Relaxed point defects in TiGeOs2 (Fm-3m)

Each is one defect in a periodic cell, named by the atoms that it adds and removes. Nearby atoms may have rearranged, and its site needn't be the most stable one. Unless it was free, the lattice is the bulk crystal's, which may come from another functional.

One interstitial Ge atom (Ge14Os26Ti13, charge +4), loosely relaxed in r2SCAN:
53
Lattice="9.1265 -3.0422 0 0 -9.1265 -3.0422 -3.0422 0 -9.1265" pbc="T T T"
Os -1.55 -7.761 -10.801
Os 4.585 -10.671 -10.684
Os 1.582 -7.659 -10.726
Os 4.602 -7.637 -10.721
Ge 3.042 -9.162 -9.158
Ge -0.997 -6.15 -9.25
Ti 3.412 -6.106 -9.153
Ge 3.108 -3.045 -9.157
Ti 0.047 -9.141 -9.148
Ti 5.808 -9.13 -9.127
Ge 6.176 -6.07 -9.123
Ti 0.044 -3.052 -9.132
Ge 1.091 -6.04 -9.029
Os 4.596 -10.65 -7.583
Os 4.617 -7.597 -7.558
Os 4.633 -4.562 -7.598
Os -1.491 -4.531 -7.554
Os -1.479 -1.533 -7.619
Os 1.57 -1.531 -7.62
Os -1.523 -7.683 -7.534
Os 1.663 -7.727 -7.525
Os 1.642 -4.428 -7.478
Ge 0.065 -9.151 -6.087
Ge 6.136 -9.141 -6.061
Ti 0.068 -6.1 -6.09
Ti 6.131 -6.075 -6.07
Ge 6.109 -3.06 -6.082
Ge 0.039 -3.011 -6.07
Ti 3.113 -9.173 -6.034
Ge 3.107 -6.075 -6.042
Ti 3.12 -3.009 -6.043
Os 4.609 -10.674 -4.551
Os 7.659 -10.673 -4.6
Os 1.563 -7.611 -4.571
Os 4.611 -7.62 -4.581
Os 7.648 -7.613 -4.576
Os 1.571 -4.58 -4.584
Os 4.602 -4.56 -4.554
Os 7.65 -4.559 -4.604
Os 1.558 -1.512 -4.567
Ge 3.095 -9.18 -3.083
Ti 6.129 -9.157 -3.084
Ge 0.026 -6.115 -3.113
Ti 3.066 -6.09 -3.065
Ge 6.126 -6.094 -3.093
Ti 6.13 -3.053 -3.057
Ti 0.02 -3.019 -3.122
Ge 3.068 -3.039 -3.067
Os 7.665 -4.582 -1.571
Os 1.47 -4.463 -1.63
Os 4.657 -4.508 -1.621
Os 1.576 -1.551 -1.545
Ti 0.014 -0.055 -0.069

One interstitial Ge atom (Ge14Os26Ti13, charge -2), loosely relaxed in r2SCAN:
53
Lattice="9.1265 -3.0422 0 0 -9.1265 -3.0422 -3.0422 0 -9.1265" pbc="T T T"
Os 1.602 -7.717 -10.954
Os 4.543 -10.688 -10.675
Os 4.565 -7.597 -10.738
Os -1.504 -7.866 -10.645
Ge -1.027 -5.927 -9.343
Ti 5.794 -9.157 -9.176
Ti 0.113 -9.075 -9.116
Ge 2.956 -9.038 -9.143
Ge 1.032 -6.396 -9.118
Ti 3.326 -6.095 -9.148
Ge 6.132 -6.071 -9.102
Ti -0.006 -3.073 -9.116
Ge 3.027 -3.086 -9.133
Ti 6.085 -3.084 -9.117
Os 4.537 -10.649 -7.606
Os -1.545 -7.647 -7.561
Os 4.573 -7.613 -7.605
Os 4.576 -4.576 -7.592
Os -1.493 -1.596 -7.598
Os 1.539 -1.549 -7.628
Os -1.549 -4.544 -7.478
Os 1.556 -4.548 -7.549
Os 1.558 -7.658 -7.271
Ge 6.094 -9.146 -6.073
Ti 6.068 -6.073 -6.055
Ge 6.07 -3.057 -6.07
Ge 0.014 -3.008 -6.092
Ti 3.022 -3.032 -6.088
Ti 3.076 -9.155 -6.005
Ge -0.003 -9.129 -6.05
Ti -0.017 -6.074 -6.011
Ge 3.051 -6.076 -5.999
Os 4.592 -10.691 -4.556
Os 7.624 -10.683 -4.567
Os 4.569 -7.626 -4.64
Os 1.49 -4.517 -4.599
Os 4.534 -4.541 -4.558
Os 7.589 -4.521 -4.595
Os 1.548 -1.486 -4.574
Os 7.595 -7.575 -4.549
Os 1.51 -7.57 -4.426
Ge 3.043 -9.192 -3.073
Ti 6.136 -9.192 -3.13
Ge 6.071 -6.057 -3.113
Ge 3.057 -2.994 -3.08
Ti 6.09 -3.03 -3.055
Ti -0.056 -2.947 -3.144
Ge 0.056 -6.083 -2.996
Ti 2.947 -6.073 -2.974
Os 1.424 -4.232 -1.701
Os 4.587 -4.535 -1.595
Os 7.612 -4.547 -1.558
Os 1.526 -1.448 -1.522

Os in place of one Ge atom (Ge12Os27Ti13, charge -2), loosely relaxed in r2SCAN:
52
Lattice="9.1265 -3.0422 0 0 -9.1265 -3.0422 -3.0422 0 -9.1265" pbc="T T T"
Os 4.586 -10.651 -10.663
Os -1.539 -7.813 -10.66
Os 1.544 -7.654 -10.672
Os 4.553 -7.607 -10.668
Ti 6.235 -9.124 -9.205
Os -0.1 -6.077 -9.245
Ti 0.015 -9.104 -9.115
Ge 3.085 -9.135 -9.141
Ti 2.96 -6.098 -9.133
Ge 6.033 -6.065 -9.11
Ti -0.002 -3.09 -9.119
Ge 3.049 -3.029 -9.128
Os 4.573 -10.642 -7.624
Os -1.548 -7.649 -7.595
Os 1.545 -7.646 -7.601
Os 4.564 -7.608 -7.61
Os 4.523 -4.583 -7.605
Os -1.552 -4.549 -7.584
Os 1.53 -4.529 -7.586
Os -1.535 -1.573 -7.601
Os 1.529 -1.531 -7.604
Ti 0.007 -6.091 -6.164
Ge 0.001 -9.124 -6.075
Ti 3.045 -9.116 -6.08
Ge 6.061 -9.121 -6.087
Ti 6.057 -6.094 -6.073
Ge 6.04 -3.089 -6.076
Ge -0.001 -3.036 -6.072
Ti 3.04 -3.041 -6.084
Ge 3.022 -6.095 -6.048
Os 7.606 -10.651 -4.583
Os 4.567 -10.649 -4.561
Os 7.596 -7.613 -4.572
Os 1.505 -4.56 -4.567
Os 7.58 -4.564 -4.578
Os 1.526 -1.516 -4.563
Os 1.512 -7.599 -4.546
Os 4.541 -7.606 -4.548
Os 4.536 -4.575 -4.547
Ge 3.039 -9.173 -3.069
Ti 6.101 -9.14 -3.056
Ge 6.069 -6.097 -3.057
Ti -0.033 -3.011 -3.073
Ge 3.045 -3.016 -3.078
Ti 6.076 -3.039 -3.054
Ge 0.033 -6.087 -3.033
Ti 2.954 -6.084 -2.865
Os 7.574 -4.565 -1.532
Os 4.592 -4.523 -1.541
Os 1.467 -4.372 -1.54
Os 1.512 -1.492 -1.536
Ti 9.105 -3.079 -0.019

Os in place of one Ge atom (Ge12Os27Ti13, charge -4, atomic moments summing to 2 μB), loosely relaxed in r2SCAN:
52
Lattice="9.1265 -3.0422 0 0 -9.1265 -3.0422 -3.0422 0 -9.1265" pbc="T T T"
Os -1.563 -7.823 -10.686
Os 1.558 -7.668 -10.685
Os 4.557 -7.61 -10.664
Os 4.572 -10.654 -10.649
Os -0.103 -6.071 -9.252
Ti 6.264 -9.122 -9.202
Ti 0.005 -9.065 -9.122
Ge 3.081 -9.135 -9.14
Ti 2.942 -6.101 -9.15
Ge 6.043 -6.071 -9.113
Ti -0.003 -3.138 -9.119
Ge 3.043 -3.029 -9.121
Os 4.57 -10.64 -7.62
Os -1.561 -7.65 -7.565
Os 1.551 -7.646 -7.589
Os 4.561 -7.608 -7.617
Os 4.535 -4.584 -7.615
Os -1.561 -4.55 -7.552
Os 1.552 -4.543 -7.562
Os -1.532 -1.581 -7.604
Os 1.521 -1.533 -7.606
Ti -0.004 -6.09 -6.165
Ge 0.001 -9.123 -6.077
Ti 3.042 -9.112 -6.084
Ge 6.053 -9.119 -6.084
Ti 6.059 -6.091 -6.078
Ge 6.045 -3.084 -6.077
Ge 0 -3.035 -6.077
Ti 3.038 -3.043 -6.086
Ge 3.031 -6.097 -6.047
Os 7.604 -10.654 -4.568
Os 4.564 -10.642 -4.559
Os 1.51 -7.592 -4.552
Os 4.538 -7.604 -4.554
Os 7.595 -7.612 -4.561
Os 1.508 -4.56 -4.567
Os 4.537 -4.572 -4.552
Os 7.578 -4.565 -4.583
Os 1.526 -1.518 -4.569
Ge 3.038 -9.176 -3.067
Ge 6.072 -6.1 -3.058
Ti -0.037 -3.007 -3.076
Ge 3.046 -3.011 -3.078
Ti 6.08 -3.035 -3.053
Ti 6.098 -9.143 -3.049
Ge 0.033 -6.085 -3.027
Ti 2.96 -6.083 -2.845
Os 4.622 -4.513 -1.558
Os 1.457 -4.355 -1.566
Os 7.58 -4.568 -1.536
Os 1.512 -1.478 -1.538
Ti 9.102 -3.085 -0.023

Os in place of one Ge atom (Ge12Os27Ti13, charge +1, atomic moments summing to 3 μB), relaxed in r2SCAN:
52
Lattice="9.1265 -3.0422 0 0 -9.1265 -3.0422 -3.0422 0 -9.1265" pbc="T T T"
Os 4.585 -10.648 -10.668
Os -1.533 -7.642 -10.663
Os 1.534 -7.616 -10.657
Os 4.561 -7.609 -10.668
Ti 0.007 -9.132 -9.138
Ge 3.063 -9.138 -9.14
Ti 6.088 -9.127 -9.139
Os 0.003 -6.088 -9.132
Ti 3.044 -6.092 -9.125
Ge 6.069 -6.08 -9.126
Ti -0.002 -3.043 -9.127
Ge 3.055 -3.036 -9.137
Os 4.573 -10.655 -7.612
Os -1.521 -7.613 -7.614
Os 1.544 -7.63 -7.614
Os 4.571 -7.609 -7.596
Os -1.53 -4.559 -7.607
Os 4.546 -4.57 -7.597
Os 1.538 -4.533 -7.602
Os -1.526 -1.524 -7.609
Os 1.531 -1.525 -7.614
Ge 0.005 -9.133 -6.086
Ti 3.058 -9.139 -6.075
Ge 6.084 -9.13 -6.081
Ti 0.019 -6.082 -6.108
Ge 3.039 -6.088 -6.068
Ti 6.069 -6.081 -6.079
Ge 6.076 -3.055 -6.088
Ge 0.002 -3.029 -6.084
Ti 3.055 -3.031 -6.08
Os 4.576 -10.66 -4.564
Os 7.614 -10.652 -4.589
Os 1.527 -7.62 -4.563
Os 4.565 -7.612 -4.561
Os 7.608 -7.606 -4.578
Os 1.519 -4.556 -4.575
Os 7.597 -4.558 -4.575
Os 1.526 -1.511 -4.562
Os 4.559 -4.567 -4.55
Ge 3.045 -9.146 -3.053
Ti 6.104 -9.137 -3.06
Ge 0.006 -6.088 -3.07
Ge 6.09 -6.089 -3.058
Ti -0.011 -3.036 -3.063
Ge 3.042 -3.044 -3.052
Ti 3.027 -6.094 -3.03
Ti 6.086 -3.046 -3.049
Os 4.568 -4.563 -1.524
Os 7.6 -4.563 -1.526
Os 1.503 -4.546 -1.524
Os 1.522 -1.538 -1.534
Ti 9.119 -3.06 -0.016

Os in place of one Ge atom (Ge12Os27Ti13, charge -3, atomic moments summing to 1 μB), loosely relaxed in r2SCAN:
52
Lattice="9.1265 -3.0422 0 0 -9.1265 -3.0422 -3.0422 0 -9.1265" pbc="T T T"
Os 4.58 -10.652 -10.657
Os -1.552 -7.821 -10.66
Os 1.547 -7.68 -10.674
Os 4.558 -7.61 -10.667
Ti 6.259 -9.115 -9.202
Os -0.094 -6.076 -9.244
Ti 0.015 -9.104 -9.122
Ge 3.089 -9.134 -9.138
Ti 2.937 -6.105 -9.148
Ge 6.036 -6.071 -9.118
Ti -0.009 -3.095 -9.111
Ge 3.05 -3.026 -9.125
Os 4.573 -10.639 -7.623
Os -1.547 -7.666 -7.596
Os 1.54 -7.651 -7.593
Os 4.562 -7.606 -7.615
Os 4.528 -4.585 -7.611
Os -1.555 -4.54 -7.567
Os 1.542 -4.531 -7.583
Os -1.535 -1.579 -7.601
Os 1.528 -1.535 -7.605
Ti -0.005 -6.085 -6.174
Ge -0.002 -9.125 -6.073
Ti 3.045 -9.11 -6.082
Ge 6.063 -9.121 -6.09
Ge 3.024 -6.098 -6.051
Ti 6.056 -6.097 -6.073
Ge 6.037 -3.093 -6.077
Ge 0.004 -3.037 -6.071
Ti 3.042 -3.043 -6.086
Os 7.603 -10.651 -4.578
Os 4.563 -10.641 -4.559
Os 7.596 -7.611 -4.564
Os 1.508 -4.564 -4.569
Os 7.579 -4.566 -4.58
Os 1.53 -1.52 -4.565
Os 1.51 -7.594 -4.548
Os 4.54 -7.605 -4.55
Os 4.537 -4.576 -4.549
Ge 3.03 -9.173 -3.068
Ti 6.102 -9.138 -3.055
Ti -0.034 -3.012 -3.073
Ge 3.047 -3.009 -3.082
Ti 6.077 -3.035 -3.054
Ge 0.038 -6.085 -3.026
Ge 6.064 -6.096 -3.049
Ti 2.964 -6.093 -2.852
Os 1.478 -4.357 -1.557
Os 7.573 -4.568 -1.534
Os 4.59 -4.495 -1.542
Os 1.508 -1.479 -1.538
Ti 9.103 -3.08 -0.017

Os in place of one Ge atom (Ge12Os27Ti13, charge -5, atomic moments summing to 1 μB), loosely relaxed in r2SCAN:
52
Lattice="9.1265 -3.0422 0 0 -9.1265 -3.0422 -3.0422 0 -9.1265" pbc="T T T"
Os -1.601 -7.829 -10.681
Os 1.584 -7.652 -10.675
Os 4.567 -7.604 -10.659
Os 4.561 -10.656 -10.648
Os -0.136 -6.051 -9.27
Ti 6.297 -9.083 -9.207
Ti 2.956 -6.096 -9.154
Ge 3.087 -9.134 -9.143
Ti -0.001 -9.039 -9.14
Ge 6.08 -6.1 -9.117
Ti -0.047 -3.179 -9.116
Ge 3.029 -3.034 -9.117
Os 4.571 -10.635 -7.625
Os -1.563 -7.643 -7.555
Os 1.551 -7.642 -7.591
Os 4.569 -7.606 -7.614
Os 1.558 -4.556 -7.566
Os 4.544 -4.588 -7.619
Os -1.538 -1.59 -7.607
Os 1.506 -1.534 -7.609
Os -1.536 -4.588 -7.472
Ge 0.001 -9.12 -6.087
Ti 3.04 -9.108 -6.089
Ge 6.042 -9.129 -6.065
Ti 0.005 -6.1 -6.136
Ti 6.064 -6.093 -6.073
Ge 6.041 -3.083 -6.071
Ge 0.004 -3.032 -6.075
Ti 3.035 -3.049 -6.097
Ge 3.036 -6.103 -6.048
Os 7.6 -10.661 -4.56
Os 4.553 -10.641 -4.552
Os 4.539 -7.606 -4.551
Os 1.516 -4.562 -4.588
Os 4.536 -4.572 -4.556
Os 7.576 -4.558 -4.589
Os 1.53 -1.515 -4.58
Os 1.515 -7.598 -4.547
Os 7.592 -7.608 -4.53
Ge 3.035 -9.173 -3.052
Ge 6.072 -6.092 -3.056
Ti -0.041 -2.992 -3.09
Ge 3.058 -2.994 -3.093
Ti 6.097 -9.146 -3.036
Ge 0.026 -6.082 -3.03
Ti 6.079 -3.032 -3.048
Ti 2.96 -6.103 -2.84
Os 1.465 -4.341 -1.65
Os 4.619 -4.511 -1.561
Os 7.583 -4.57 -1.54
Os 1.511 -1.468 -1.545
Ti 9.096 -3.096 -0.024

Ge in place of one Os atom (Ge14Os25Ti13, charge -2), loosely relaxed in r2SCAN:
52
Lattice="9.1265 -3.0422 0 0 -9.1265 -3.0422 -3.0422 0 -9.1265" pbc="T T T"
Ge -1.769 -7.879 -10.847
Os 4.589 -7.6 -10.66
Os 4.552 -10.641 -10.628
Os 1.579 -7.576 -10.627
Ti 6.196 -9.186 -9.199
Ti -0.064 -9.012 -9.172
Ge 3.064 -9.118 -9.133
Ge -0.015 -6.087 -9.141
Ti 3.053 -6.084 -9.128
Ge 6.095 -6.084 -9.118
Ti 0 -3.023 -9.113
Ge 3.023 -3.037 -9.121
Os 4.568 -10.65 -7.602
Os 1.543 -7.604 -7.592
Os 4.584 -7.621 -7.63
Os -1.533 -4.555 -7.599
Os 1.517 -4.569 -7.609
Os 4.549 -4.567 -7.601
Os -1.51 -1.515 -7.588
Os 1.518 -1.515 -7.602
Os -1.509 -7.581 -7.53
Ge -0.005 -9.116 -6.102
Ti 3.039 -9.116 -6.104
Ge 6.076 -9.104 -6.089
Ti 0.015 -6.081 -6.082
Ge 3.042 -6.093 -6.077
Ti 6.062 -6.07 -6.102
Ge -0.004 -3.031 -6.088
Ti 3.021 -3.036 -6.083
Ge 5.997 -3.117 -5.963
Os 4.587 -10.658 -4.583
Os 7.594 -10.629 -4.558
Os 1.517 -7.576 -4.567
Os 4.557 -7.605 -4.566
Os 7.583 -7.572 -4.58
Os 7.592 -4.57 -4.576
Os 1.513 -4.549 -4.567
Os 1.508 -1.484 -4.593
Os 4.505 -4.605 -4.519
Ge 3.143 -9.174 -3.108
Ge 6.065 -6.096 -3.054
Ge -0.051 -5.99 -3.096
Ti 0.006 -3.026 -3.059
Ti 6.1 -9.131 -3.032
Ti 6.081 -3.051 -3.037
Ge 3.042 -3.033 -3.049
Ti 2.943 -6.159 -2.909
Os 7.577 -4.603 -1.565
Os 4.581 -4.558 -1.518
Os 1.54 -4.464 -1.497
Os 1.53 -1.485 -1.546
Ti 9.018 -3.125 -0.11

Os in place of one Ge atom (Ge26Os55Ti27, charge +2, atomic moments summing to 2 μB), relaxed in r2SCAN:
108
Lattice="-9.1265 0 9.1265 0 9.1265 9.1265 -9.1265 9.1265 0" pbc="T T T"
Ti -3.045 3.042 0.002
Ti -6.085 6.084 0.001
Os -1.514 1.521 1.518
Os -4.564 4.566 1.521
Os -7.61 7.617 1.517
Ti -3.043 0 3.042
Ti -6.084 3.042 3.042
Ge -3.041 3.042 3.042
Ti -0.007 3.042 3.044
Ti -9.126 6.084 3.042
Ge -6.085 6.086 3.042
Ti -3.043 6.084 3.042
Ge -9.135 9.118 3.041
Ti -6.085 9.121 3.042
Os -4.562 1.523 4.565
Os -7.606 4.566 4.562
Os -4.562 4.562 4.565
Os -1.512 4.566 4.564
Os -10.647 7.607 4.563
Os -7.606 7.61 4.564
Os -4.56 7.617 4.567
Os -10.638 10.644 4.565
Os -7.603 10.644 4.563
Ti -6.084 0.001 6.084
Ti -9.124 3.042 6.082
Ge -6.084 3.042 6.085
Ti -3.042 3.042 6.084
Ti -12.159 6.093 6.094
Ge -9.126 6.082 6.084
Ti -6.084 6.083 6.083
Ge -3.043 6.085 6.083
Ti -0.007 6.092 6.091
Ge -12.169 9.125 6.084
Ti -9.134 9.119 6.091
Ge -6.084 9.118 6.093
Ti -3.032 9.117 6.095
Ge -9.135 12.169 6.092
Ti -6.086 12.169 6.091
Os -7.608 1.521 7.613
Os -10.648 4.559 7.605
Os -7.608 4.564 7.614
Os -4.562 4.566 7.614
Os -13.69 7.607 7.607
Os -10.647 7.601 7.606
Os -7.604 7.607 7.604
Os -4.565 7.604 7.607
Os -1.522 7.61 7.604
Os -13.688 10.644 7.615
Os -10.648 10.645 7.605
Os -7.607 10.645 7.597
Os -4.561 10.647 7.597
Os -10.647 13.692 7.605
Os -7.608 13.693 7.595
Ge -9.135 3.043 9.117
Ti -6.082 3.042 9.12
Ge -12.169 6.082 9.127
Ti -9.137 6.094 9.116
Ge -6.085 6.093 9.118
Ti -3.035 6.092 9.119
Ge -15.213 9.119 9.118
Ti -12.162 9.119 9.12
Ge -9.126 9.125 9.127
Ti -6.085 9.128 9.128
Ge -3.043 9.129 9.126
Ti -0.01 9.118 9.116
Ge -12.161 12.169 9.118
Ti -9.127 12.169 9.126
Ge -6.085 12.169 9.125
Ge -9.126 15.212 9.127
Os -10.64 4.564 10.645
Os -7.606 4.56 10.646
Os -13.689 7.61 10.648
Os -10.65 7.607 10.648
Os -7.609 7.594 10.644
Os -4.563 7.601 10.647
Os -13.691 10.645 10.65
Os -10.657 10.645 10.647
Os -7.608 10.649 10.646
Os -4.563 10.645 10.648
Os -16.734 10.652 10.645
Os -13.692 13.693 10.648
Os -10.658 13.693 10.646
Os -7.607 13.688 10.646
Os -10.649 16.731 10.648
Ge -9.135 6.093 12.167
Ti -6.084 6.09 12.168
Ge -12.161 9.118 12.17
Ti -9.126 9.127 12.168
Ge -6.084 9.125 12.169
Os -15.211 12.169 12.169
Ti -12.162 12.169 12.167
Ge -9.128 12.169 12.168
Ge -12.161 15.219 12.17
Os -10.646 7.604 13.689
Os -7.606 7.601 13.689
Os -10.656 10.647 13.692
Os -7.605 10.645 13.69
Os -13.69 10.651 13.692
Os -16.731 13.693 13.688
Os -13.688 13.685 13.692
Os -10.655 13.69 13.692
Os -13.686 16.72 13.694
Ge -9.127 9.129 15.21
Ge -12.16 12.168 15.22
Ge -15.209 15.219 15.219
Os -10.647 10.652 16.732
Os -13.688 13.69 16.725
Os -16.732 16.731 16.731

One Os vacancy (Ge27Os53Ti27, charge -2), relaxed in r2SCAN:
107
Lattice="-9.1265 0 9.1265 0 9.1265 9.1265 -9.1265 9.1265 0" pbc="T T T"
Os -1.538 1.525 1.52
Os -4.563 4.565 1.519
Os -7.604 7.588 1.519
Ti -6.083 3.042 3.041
Ge -3.035 3.042 3.042
Ti -9.128 6.088 3.044
Ge -6.084 6.09 3.041
Ti -12.165 9.121 3.045
Ge -9.059 9.193 2.973
Os -1.498 4.541 4.541
Os -4.586 7.629 4.538
Os -4.562 1.521 4.562
Os -7.606 4.565 4.562
Os -4.561 4.562 4.563
Os -10.635 7.618 4.551
Os -7.604 7.604 4.562
Os -10.648 10.645 4.564
Os -7.605 10.652 4.578
Ti -9.127 3.042 6.085
Ge -6.083 3.042 6.089
Ti -3.042 3.046 6.084
Ge -9.125 6.082 6.084
Ti -6.085 6.084 6.084
Ge -3.042 6.085 6.083
Ti -15.206 9.121 6.086
Ge -12.168 9.129 6.084
Ti -9.128 9.122 6.081
Ge -6.084 9.127 6.077
Ge -9.126 12.169 6.078
Os -7.604 1.525 7.587
Os -10.632 4.549 7.619
Os -4.584 4.54 7.627
Os -7.604 4.561 7.603
Os -13.7 7.617 7.615
Os -10.649 7.6 7.602
Os -7.606 7.605 7.603
Os -4.559 7.6 7.601
Os -1.497 7.628 7.628
Os -13.688 10.645 7.604
Os -10.647 10.648 7.604
Os -7.604 10.643 7.617
Os -4.563 10.651 7.604
Os -10.647 13.688 7.604
Os -7.604 13.691 7.605
Ti -12.165 3.043 9.124
Ti -15.207 6.088 9.122
Ge -12.168 6.082 9.127
Ti -9.128 6.079 9.123
Ge -6.084 6.076 9.127
Ti -3.041 6.084 9.126
Ti -12.171 9.121 9.122
Ge -9.125 9.127 9.126
Ti -6.083 9.124 9.125
Ge -3.035 9.126 9.126
Ge -12.174 12.168 9.125
Ti -9.125 12.168 9.126
Ge -6.085 12.168 9.127
Ge -9.125 15.216 9.126
Ge -9.052 2.968 9.199
Ti -18.178 9.199 9.199
Ge -15.279 9.195 9.194
Ti -15.285 12.091 9.2
Os -10.648 4.562 10.647
Os -7.605 4.579 10.646
Os -13.689 7.605 10.647
Os -10.647 7.606 10.645
Os -7.604 7.614 10.647
Os -4.562 7.605 10.648
Os -10.634 10.644 10.647
Os -7.604 10.647 10.647
Os -4.575 10.643 10.647
Os -13.672 10.651 10.645
Os -13.687 13.688 10.647
Os -10.647 13.692 10.647
Os -7.604 13.675 10.647
Os -10.646 16.73 10.647
Ti -15.284 9.198 12.094
Ti -18.178 12.092 12.094
Ge -15.284 12.095 12.093
Ti -12.168 6.084 12.166
Ge -9.125 6.076 12.167
Ge -12.174 9.126 12.167
Ti -9.126 9.124 12.168
Ge -6.084 9.127 12.167
Ti -12.17 12.17 12.17
Ge -9.124 12.168 12.166
Ti -15.207 15.206 12.171
Ge -12.167 15.209 12.166
Os -10.65 7.6 13.692
Os -7.603 7.605 13.689
Os -13.69 10.645 13.687
Os -7.604 10.643 13.676
Os -10.647 10.651 13.688
Os -16.731 13.688 13.69
Os -13.703 13.676 13.675
Os -10.648 13.689 13.691
Os -13.686 16.726 13.691
Ti -9.124 6.084 15.21
Ti -12.168 9.132 15.21
Ge -9.125 9.126 15.216
Ti -15.208 12.17 15.207
Ge -12.168 12.167 15.21
Ge -15.212 15.209 15.21
Ti -12.167 15.207 15.21
Os -10.646 10.645 16.732
Os -13.686 13.689 16.729
Os -16.731 16.73 16.731
